Relaxed structures from a DFT study of Si on Al's site at the threading edge (a-type) dislocation in AlN (P63mc)

They can include metastable forms and reference structures, such as a clean host or a free molecule. Learned potentials proposed many of the starting structures, and made any amorphous part.

The defect in the dipole's cell (Al339N340Si, charge -1), relaxed in r2SCAN:
680
Lattice="26.4386 0 -0.0002 1.6211 26.9622 -0.0001 0 0 9.9566" pbc="T T T"
Si 23.639 19.121 0.02
Al 24.245 21.595 0.027
N 23.575 18.905 1.735
N 8.99 9.051 1.822
N 22.194 16.234 1.838
N 20.86 19.068 1.837
N 22.181 0.138 1.899
N 18.911 0.166 1.898
N 25.5 0.267 1.896
N 2.382 0.434 1.896
N 15.585 0.359 1.896
N 5.696 0.602 1.897
N 12.265 0.566 1.897
N 8.979 0.668 1.898
N 20.565 2.809 1.895
N 23.799 2.825 1.896
N 0.64 2.94 1.896
N 17.324 2.887 1.897
N 3.956 3.108 1.898
N 14.02 3.069 1.898
N 7.315 3.308 1.901
N 10.665 3.294 1.901
N 19.01 5.511 1.893
N 22.184 5.476 1.892
N 25.371 5.52 1.894
N 2.161 5.648 1.899
N 15.808 5.626 1.898
N 12.524 5.844 1.906
N 5.46 5.862 1.907
N 8.989 6.243 1.933
N 20.662 8.187 1.885
N 23.723 8.185 1.885
N 17.622 8.278 1.885
N 26.776 8.274 1.885
N 3.341 8.457 1.881
N 14.634 8.453 1.882
N 6.216 8.744 1.857
N 11.761 8.734 1.858
N 22.196 10.888 1.876
N 25.181 10.941 1.876
N 19.217 10.955 1.877
N 1.693 11.111 1.878
N 16.277 11.129 1.879
N 4.597 11.36 1.873
N 13.378 11.363 1.874
N 7.493 11.608 1.859
N 10.487 11.607 1.859
N 20.722 13.618 1.865
N 23.676 13.602 1.866
N 17.807 13.805 1.876
N 26.606 13.763 1.872
N 3.071 14.01 1.876
N 14.901 14.029 1.877
N 5.997 14.221 1.871
N 11.979 14.228 1.872
N 8.989 14.296 1.87
N 25.11 16.38 1.861
N 19.315 16.458 1.868
N 1.552 16.666 1.875
N 16.419 16.704 1.876
N 4.491 16.864 1.875
N 13.481 16.883 1.876
N 7.481 16.969 1.876
N 10.492 16.975 1.876
N 26.388 19.311 1.86
N 18.015 19.365 1.866
N 2.903 19.499 1.873
N 15.053 19.538 1.876
N 5.926 19.622 1.879
N 12.033 19.641 1.88
N 8.981 19.67 1.88
N 20.06 21.902 1.888
N 24.288 21.854 1.885
N 16.854 22.127 1.888
N 27.478 22.052 1.895
N 4.227 22.216 1.888
N 7.394 22.311 1.887
N 10.548 22.329 1.887
N 13.697 22.266 1.887
N 22.147 24.373 1.904
N 18.748 24.614 1.895
N 25.564 24.556 1.895
N 2.448 24.732 1.894
N 15.44 24.826 1.892
N 5.727 24.889 1.892
N 8.968 24.973 1.893
N 12.193 24.953 1.893
Al 22.225 17.982 2.422
Al 25.046 18.175 2.426
Al 25.894 21.07 2.43
Al 23.938 23.56 2.43
Al 22.181 1.945 2.473
Al 18.935 1.977 2.472
Al 25.461 2.056 2.475
Al 2.328 2.221 2.477
Al 15.639 2.155 2.474
Al 5.662 2.401 2.476
Al 12.31 2.367 2.475
Al 8.986 2.479 2.476
Al 20.589 4.607 2.477
Al 23.784 4.622 2.478
Al 0.572 4.728 2.479
Al 17.387 4.686 2.477
Al 3.847 4.891 2.482
Al 14.128 4.859 2.48
Al 7.212 5.096 2.501
Al 10.776 5.082 2.502
Al 19.112 7.308 2.481
Al 22.191 7.272 2.48
Al 25.278 7.316 2.481
Al 1.908 7.436 2.484
Al 16.06 7.421 2.483
Al 4.908 7.623 2.487
Al 13.069 7.61 2.486
Al 7.732 7.927 2.494
Al 10.241 7.917 2.492
Al 20.689 9.979 2.479
Al 23.703 9.977 2.479
Al 17.696 10.074 2.48
Al 26.706 10.069 2.48
Al 3.226 10.252 2.48
Al 14.749 10.254 2.479
Al 6.126 10.517 2.476
Al 11.85 10.51 2.476
Al 8.989 10.748 2.474
Al 19.22 12.741 2.476
Al 22.196 12.67 2.474
Al 25.181 12.726 2.475
Al 1.685 12.905 2.477
Al 16.29 12.928 2.477
Al 4.594 13.148 2.477
Al 13.382 13.153 2.477
Al 7.508 13.357 2.479
Al 10.469 13.358 2.479
Al 20.711 15.386 2.471
Al 23.686 15.371 2.468
Al 17.802 15.598 2.475
Al 26.618 15.55 2.473
Al 3.075 15.805 2.475
Al 14.9 15.825 2.476
Al 6.008 15.996 2.478
Al 11.965 16.003 2.479
Al 8.987 16.065 2.479
Al 19.362 18.24 2.467
Al 1.473 18.467 2.469
Al 16.484 18.503 2.471
Al 4.441 18.65 2.474
Al 13.517 18.67 2.475
Al 7.462 18.75 2.476
Al 10.499 18.756 2.476
Al 21.385 20.709 2.496
Al 18.364 21.133 2.462
Al 2.672 21.276 2.463
Al 15.234 21.32 2.469
Al 5.831 21.405 2.471
Al 12.105 21.426 2.472
Al 8.973 21.455 2.473
Al 20.38 23.68 2.462
Al 27.267 23.826 2.46
Al 17.04 23.908 2.467
Al 4.12 23.997 2.469
Al 7.362 24.099 2.472
Al 10.574 24.119 2.472
Al 13.787 24.054 2.47
Al 22.169 26.213 2.464
Al 25.491 26.336 2.463
Al 18.829 26.409 2.469
Al 2.376 26.514 2.472
Al 15.505 26.619 2.471
Al 5.689 26.679 2.473
Al 8.968 26.77 2.473
Al 12.223 26.751 2.472
N 7.701 7.835 4.345
N 10.273 7.829 4.345
N 8.989 10.718 4.331
N 22.196 17.935 4.283
N 25.069 18.144 4.304
N 19.361 18.218 4.344
N 21.474 20.744 4.331
N 18.931 2.003 4.386
N 22.183 1.975 4.386
N 25.465 2.09 4.384
N 15.635 2.183 4.386
N 2.332 2.253 4.386
N 5.668 2.43 4.391
N 12.304 2.395 4.39
N 8.987 2.503 4.391
N 20.59 4.622 4.382
N 23.785 4.64 4.382
N 0.571 4.75 4.383
N 17.389 4.701 4.383
N 3.844 4.915 4.388
N 14.131 4.879 4.387
N 7.228 5.129 4.395
N 10.758 5.115 4.394
N 19.117 7.305 4.374
N 22.192 7.272 4.374
N 25.274 7.316 4.373
N 1.895 7.43 4.371
N 16.074 7.411 4.372
N 4.877 7.599 4.365
N 13.1 7.584 4.365
N 20.686 9.967 4.368
N 23.705 9.966 4.368
N 17.691 10.058 4.369
N 26.711 10.055 4.368
N 3.232 10.233 4.367
N 14.743 10.232 4.368
N 6.131 10.487 4.356
N 11.846 10.481 4.357
N 19.207 12.72 4.363
N 22.195 12.652 4.361
N 25.192 12.706 4.362
N 1.701 12.883 4.365
N 16.274 12.904 4.367
N 4.61 13.124 4.363
N 13.367 13.129 4.364
N 7.517 13.336 4.354
N 10.461 13.336 4.354
N 23.692 15.345 4.352
N 20.698 15.361 4.352
N 26.631 15.529 4.359
N 17.787 15.573 4.361
N 3.09 15.781 4.364
N 14.886 15.802 4.366
N 6.019 15.979 4.363
N 11.955 15.986 4.363
N 8.987 16.052 4.362
N 1.479 18.444 4.361
N 16.481 18.483 4.365
N 4.447 18.638 4.367
N 7.465 18.744 4.369
N 10.499 18.749 4.369
N 13.514 18.658 4.368
N 18.382 21.135 4.373
N 25.933 21.058 4.363
N 2.676 21.278 4.374
N 15.24 21.321 4.377
N 5.833 21.41 4.377
N 12.107 21.429 4.376
N 8.975 21.46 4.376
N 20.382 23.707 4.383
N 23.919 23.66 4.372
N 17.042 23.928 4.382
N 27.27 23.859 4.383
N 4.124 24.02 4.382
N 7.366 24.117 4.381
N 10.576 24.134 4.381
N 13.788 24.07 4.381
N 22.165 26.253 4.39
N 18.825 26.441 4.385
N 25.495 26.387 4.382
N 2.381 26.55 4.385
N 15.501 26.646 4.385
N 5.694 26.708 4.385
N 8.971 26.793 4.385
N 12.221 26.773 4.385
Al 5.444 5.87 4.942
Al 12.538 5.85 4.941
Al 8.986 6.298 4.862
Al 8.989 8.992 4.944
Al 20.905 19.068 4.929
Al 20.116 21.892 4.926
Al 18.912 0.188 4.958
Al 22.186 0.162 4.96
Al 25.5 0.295 4.965
Al 15.587 0.382 4.96
Al 2.379 0.46 4.964
Al 5.694 0.623 4.962
Al 12.266 0.586 4.96
Al 8.979 0.685 4.96
Al 20.567 2.823 4.962
Al 23.801 2.844 4.962
Al 17.325 2.905 4.96
Al 0.638 2.964 4.963
Al 3.953 3.132 4.961
Al 14.023 3.091 4.959
Al 7.315 3.332 4.955
Al 10.665 3.318 4.954
Al 19.016 5.517 4.962
Al 22.186 5.484 4.963
Al 25.367 5.531 4.962
Al 15.819 5.633 4.958
Al 2.15 5.66 4.959
Al 20.664 8.184 4.966
Al 23.723 8.184 4.966
Al 17.626 8.27 4.967
Al 26.773 8.271 4.967
Al 3.333 8.444 4.967
Al 14.641 8.437 4.967
Al 6.219 8.709 4.958
Al 11.758 8.698 4.958
Al 19.212 10.943 4.968
Al 22.196 10.88 4.968
Al 25.186 10.932 4.968
Al 1.7 11.098 4.968
Al 16.27 11.111 4.967
Al 4.608 11.339 4.965
Al 13.367 11.34 4.965
Al 7.503 11.58 4.963
Al 10.475 11.578 4.963
Al 20.718 13.606 4.969
Al 23.681 13.592 4.967
Al 17.796 13.787 4.965
Al 26.615 13.754 4.967
Al 3.084 13.992 4.965
Al 14.888 14.008 4.965
Al 6.008 14.203 4.966
Al 11.966 14.208 4.966
Al 8.988 14.28 4.965
Al 22.198 16.232 4.969
Al 19.313 16.446 4.959
Al 25.109 16.382 4.962
Al 1.558 16.653 4.963
Al 16.414 16.685 4.964
Al 4.495 16.851 4.967
Al 13.474 16.867 4.967
Al 7.482 16.959 4.967
Al 10.488 16.964 4.967
Al 23.561 18.835 5.016
Al 18.039 19.347 4.964
Al 26.358 19.291 4.966
Al 2.887 19.49 4.969
Al 15.063 19.525 4.967
Al 5.919 19.618 4.968
Al 12.036 19.635 4.968
Al 8.979 19.667 4.968
Al 24.415 21.981 5.038
Al 16.877 22.129 4.956
Al 27.469 22.065 4.962
Al 4.214 22.224 4.965
Al 7.389 22.319 4.965
Al 10.55 22.336 4.965
Al 13.706 22.271 4.964
Al 22.162 24.408 4.957
Al 18.762 24.634 4.958
Al 25.563 24.598 4.974
Al 2.44 24.755 4.965
Al 15.448 24.843 4.961
Al 5.722 24.907 4.964
Al 8.968 24.988 4.963
Al 12.196 24.967 4.962
N 6.216 8.744 6.836
N 11.761 8.734 6.837
N 8.99 9.051 6.8
N 7.493 11.608 6.837
N 10.486 11.607 6.837
N 20.726 13.629 6.849
N 23.675 13.614 6.845
N 5.996 14.221 6.85
N 8.989 14.295 6.848
N 22.2 16.28 6.839
N 25.103 16.421 6.841
N 19.312 16.456 6.84
N 1.554 16.667 6.849
N 23.576 19.029 6.766
N 20.849 19.053 6.796
N 26.395 19.311 6.839
N 20.041 21.91 6.825
N 24.365 21.901 6.822
N 22.182 0.139 6.877
N 18.911 0.166 6.878
N 25.501 0.271 6.877
N 2.383 0.435 6.874
N 15.585 0.36 6.874
N 5.696 0.603 6.875
N 12.264 0.566 6.875
N 8.979 0.669 6.877
N 20.565 2.809 6.873
N 23.799 2.826 6.874
N 0.64 2.942 6.875
N 17.324 2.887 6.875
N 3.956 3.109 6.876
N 14.02 3.069 6.876
N 7.315 3.309 6.879
N 10.665 3.294 6.879
N 19.01 5.511 6.872
N 22.184 5.476 6.871
N 25.371 5.521 6.873
N 2.161 5.649 6.877
N 15.808 5.626 6.877
N 12.524 5.844 6.885
N 5.46 5.862 6.885
N 8.989 6.243 6.912
N 20.663 8.189 6.863
N 23.723 8.187 6.863
N 17.622 8.279 6.864
N 26.776 8.276 6.863
N 3.34 8.458 6.86
N 14.634 8.453 6.86
N 22.197 10.893 6.855
N 25.18 10.946 6.855
N 19.219 10.959 6.857
N 1.691 11.114 6.856
N 16.278 11.129 6.857
N 4.596 11.36 6.851
N 13.378 11.363 6.852
N 17.807 13.804 6.853
N 26.601 13.774 6.851
N 3.07 14.01 6.853
N 14.901 14.029 6.855
N 11.979 14.228 6.85
N 16.419 16.704 6.854
N 4.49 16.864 6.853
N 13.481 16.883 6.855
N 7.481 16.969 6.854
N 10.492 16.975 6.854
N 18.012 19.365 6.852
N 2.906 19.5 6.853
N 15.051 19.538 6.855
N 5.927 19.622 6.857
N 12.033 19.641 6.858
N 8.981 19.67 6.859
N 16.849 22.129 6.856
N 27.496 22.057 6.851
N 4.23 22.216 6.862
N 7.395 22.312 6.864
N 10.548 22.33 6.865
N 13.696 22.267 6.863
N 22.149 24.37 6.884
N 18.747 24.615 6.871
N 25.571 24.571 6.884
N 2.452 24.735 6.87
N 15.44 24.827 6.869
N 5.728 24.89 6.87
N 8.968 24.974 6.871
N 12.193 24.953 6.87
Al 23.688 15.388 7.448
Al 22.248 18.046 7.44
Al 19.359 18.232 7.448
Al 25.031 18.223 7.443
Al 1.478 18.464 7.448
Al 18.347 21.14 7.442
Al 25.938 21.074 7.438
Al 2.68 21.279 7.446
Al 15.23 21.322 7.445
Al 5.833 21.405 7.449
Al 12.104 21.426 7.45
Al 20.371 23.675 7.442
Al 27.275 23.825 7.445
Al 17.037 23.909 7.443
Al 4.122 23.998 7.448
Al 7.363 24.099 7.45
Al 10.574 24.119 7.45
Al 13.786 24.055 7.448
Al 22.17 26.211 7.448
Al 18.828 26.409 7.447
Al 15.505 26.619 7.448
Al 12.222 26.751 7.45
Al 22.181 1.945 7.453
Al 18.936 1.977 7.452
Al 25.461 2.058 7.456
Al 2.329 2.221 7.455
Al 15.639 2.156 7.453
Al 5.662 2.401 7.455
Al 12.309 2.368 7.453
Al 8.986 2.479 7.454
Al 20.589 4.607 7.456
Al 23.784 4.622 7.456
Al 0.572 4.729 7.458
Al 17.387 4.686 7.456
Al 3.847 4.892 7.461
Al 14.128 4.859 7.459
Al 7.212 5.096 7.479
Al 10.775 5.082 7.48
Al 19.113 7.309 7.459
Al 22.192 7.272 7.459
Al 25.278 7.317 7.46
Al 1.908 7.438 7.463
Al 16.061 7.421 7.462
Al 4.908 7.624 7.465
Al 13.069 7.61 7.464
Al 7.732 7.927 7.472
Al 10.241 7.917 7.47
Al 20.69 9.982 7.458
Al 23.703 9.979 7.458
Al 17.697 10.076 7.459
Al 26.705 10.072 7.459
Al 3.224 10.254 7.458
Al 14.749 10.254 7.458
Al 6.126 10.517 7.455
Al 11.85 10.51 7.454
Al 8.989 10.748 7.453
Al 19.223 12.747 7.456
Al 22.198 12.676 7.455
Al 25.179 12.732 7.455
Al 1.682 12.91 7.455
Al 16.291 12.927 7.455
Al 4.593 13.148 7.455
Al 13.382 13.153 7.455
Al 7.508 13.357 7.458
Al 10.469 13.358 7.457
Al 20.717 15.404 7.452
Al 17.803 15.596 7.452
Al 26.61 15.567 7.451
Al 3.074 15.804 7.454
Al 14.899 15.825 7.454
Al 6.008 15.996 7.457
Al 11.964 16.003 7.457
Al 8.987 16.065 7.457
Al 16.481 18.502 7.452
Al 4.443 18.65 7.454
Al 13.516 18.67 7.454
Al 7.463 18.75 7.455
Al 10.499 18.756 7.455
Al 21.275 20.693 7.502
Al 8.973 21.455 7.451
Al 23.938 23.559 7.471
Al 25.492 26.341 7.461
Al 2.377 26.515 7.452
Al 5.689 26.679 7.451
Al 8.968 26.771 7.451
N 1.894 7.43 9.35
N 4.877 7.599 9.343
N 13.1 7.585 9.344
N 7.701 7.836 9.323
N 10.273 7.829 9.323
N 20.687 9.97 9.346
N 23.705 9.968 9.346
N 17.694 10.061 9.347
N 26.71 10.056 9.346
N 3.231 10.233 9.345
N 14.745 10.232 9.346
N 6.131 10.487 9.334
N 11.847 10.481 9.335
N 8.989 10.718 9.309
N 19.216 12.733 9.342
N 22.197 12.66 9.339
N 25.189 12.711 9.34
N 1.698 12.886 9.343
N 16.277 12.904 9.345
N 4.609 13.123 9.342
N 13.368 13.129 9.343
N 7.517 13.336 9.332
N 10.461 13.336 9.332
N 20.725 15.4 9.329
N 23.695 15.358 9.324
N 26.625 15.537 9.336
N 17.794 15.574 9.341
N 3.089 15.779 9.343
N 14.888 15.802 9.345
N 6.02 15.978 9.341
N 11.956 15.986 9.342
N 8.988 16.051 9.34
N 22.316 18.062 9.324
N 19.383 18.213 9.327
N 25.036 18.165 9.339
N 1.485 18.435 9.338
N 16.484 18.481 9.343
N 4.45 18.636 9.346
N 7.466 18.743 9.347
N 10.499 18.749 9.347
N 13.514 18.657 9.347
N 21.261 20.77 9.288
N 26.048 21.073 9.336
N 18.933 1.999 9.365
N 22.184 1.965 9.365
N 25.46 2.078 9.365
N 15.634 2.186 9.364
N 2.331 2.252 9.365
N 5.668 2.431 9.369
N 12.303 2.396 9.368
N 8.986 2.504 9.369
N 20.591 4.619 9.36
N 23.785 4.636 9.36
N 0.569 4.746 9.362
N 17.39 4.701 9.362
N 3.843 4.915 9.366
N 14.131 4.88 9.366
N 7.228 5.13 9.373
N 10.757 5.116 9.373
N 19.118 7.305 9.352
N 22.192 7.272 9.352
N 25.274 7.316 9.352
N 16.075 7.412 9.35
N 18.319 21.148 9.354
N 2.702 21.282 9.357
N 15.221 21.322 9.354
N 5.84 21.411 9.355
N 12.102 21.429 9.354
N 8.976 21.46 9.354
N 23.888 23.537 9.382
N 20.351 23.712 9.364
N 17.029 23.933 9.361
N 27.284 23.858 9.362
N 4.129 24.022 9.361
N 7.367 24.117 9.359
N 10.575 24.134 9.359
N 13.783 24.071 9.359
N 22.166 26.232 9.37
N 25.482 26.345 9.372
N 18.82 26.447 9.362
N 2.382 26.55 9.363
N 15.498 26.649 9.363
N 5.695 26.709 9.364
N 8.971 26.794 9.364
N 12.22 26.774 9.363
Al 8.986 6.298 9.84
Al 22.185 0.145 9.939
Al 18.914 0.18 9.935
Al 25.49 0.273 9.941
Al 15.585 0.386 9.938
Al 2.378 0.459 9.942
Al 5.694 0.624 9.94
Al 12.264 0.588 9.939
Al 8.979 0.686 9.939
Al 20.569 2.819 9.94
Al 23.8 2.839 9.941
Al 17.327 2.904 9.938
Al 0.635 2.958 9.941
Al 3.952 3.132 9.939
Al 14.022 3.092 9.937
Al 7.314 3.333 9.933
Al 10.665 3.319 9.932
Al 19.017 5.517 9.94
Al 22.186 5.483 9.941
Al 25.366 5.53 9.94
Al 15.82 5.634 9.936
Al 2.148 5.658 9.937
Al 5.444 5.87 9.92
Al 12.538 5.851 9.919
Al 20.665 8.186 9.944
Al 23.722 8.185 9.944
Al 17.628 8.272 9.945
Al 26.772 8.271 9.945
Al 3.332 8.444 9.945
Al 14.642 8.437 9.945
Al 6.219 8.709 9.936
Al 11.758 8.699 9.936
Al 8.989 8.992 9.922
Al 22.197 10.886 9.946
Al 25.185 10.936 9.946
Al 19.216 10.951 9.945
Al 1.7 11.099 9.945
Al 16.27 11.111 9.945
Al 4.607 11.339 9.943
Al 13.367 11.34 9.943
Al 7.503 11.579 9.942
Al 10.475 11.578 9.942
Al 20.728 13.629 9.943
Al 23.681 13.604 9.945
Al 17.798 13.789 9.945
Al 26.613 13.759 9.943
Al 3.084 13.991 9.944
Al 14.889 14.007 9.944
Al 6.008 14.203 9.944
Al 11.966 14.208 9.945
Al 8.988 14.28 9.943
Al 22.231 16.295 9.937
Al 19.319 16.449 9.944
Al 25.101 16.396 9.947
Al 1.556 16.651 9.943
Al 16.417 16.684 9.942
Al 4.495 16.85 9.945
Al 13.475 16.866 9.946
Al 7.482 16.959 9.945
Al 10.489 16.964 9.946
Al 20.91 19.101 9.926
Al 18.042 19.349 9.934
Al 26.376 19.314 9.933
Al 2.891 19.491 9.943
Al 15.063 19.525 9.944
Al 5.921 19.618 9.946
Al 12.036 19.635 9.946
Al 8.979 19.667 9.946
Al 20.026 21.913 9.929
Al 16.844 22.136 9.942
Al 27.486 22.069 9.947
Al 4.225 22.226 9.945
Al 7.392 22.32 9.944
Al 10.548 22.336 9.944
Al 13.697 22.272 9.943
Al 22.165 24.365 9.931
Al 25.528 24.507 9.941
Al 18.75 24.643 9.936
Al 2.44 24.754 9.942
Al 15.442 24.848 9.94
Al 5.724 24.909 9.942
Al 8.968 24.989 9.942
Al 12.194 24.968 9.941
